Relaxed structures: Ca2MnBr6

In Ca2MnBr6, every Ca atom was replaced by Mg or Sr. Each began in the structure of Ca2MnBr6, and the atoms and the lattice relaxed within its symmetry.

Mg2MnBr6 (R-3), spin-polarized, relaxed in rev-vdW-DF2 (VASP):
{"group": "R-3", "cell": {"a": 6.645, "c": 18.714}, "sites": [["Br", "18f", 0.0001, 0.6663, 0.9193], ["Mg", "6c", 0, 0, 0.3333], ["Mn", "3a", 0, 0, 0]]}

Sr2MnBr6 (R-3), spin-polarized, relaxed in rev-vdW-DF2 (VASP):
{"group": "R-3", "cell": {"a": 7.4, "c": 18.168}, "sites": [["Br", "18f", 0.0135, 0.3893, 0.7509], ["Mn", "3a", 0, 0, 0], ["Sr", "6c", 0, 0, 0.3088]]}

Sr2MnBr6 (R-3), held on the lattice of Ca2MnBr6, spin-polarized, relaxed in r2SCAN+rVV10 (VASP):
{"group": "R-3", "cell": {"a": 7.093, "c": 18.769}, "sites": [["Br", "18f", 0.0033, 0.3994, 0.7506], ["Mn", "3a", 0, 0, 0], ["Sr", "6c", 0, 0, 0.3009]]}

Sr2MnBr6 (R-3), held on the lattice of Ca2MnBr6, spin-polarized, relaxed in rev-vdW-DF2 (VASP):
{"group": "R-3", "cell": {"a": 7.078, "c": 18.774}, "sites": [["Br", "18f", 0.0042, 0.399, 0.7512], ["Mn", "3a", 0, 0, 0], ["Sr", "6c", 0, 0, 0.302]]}
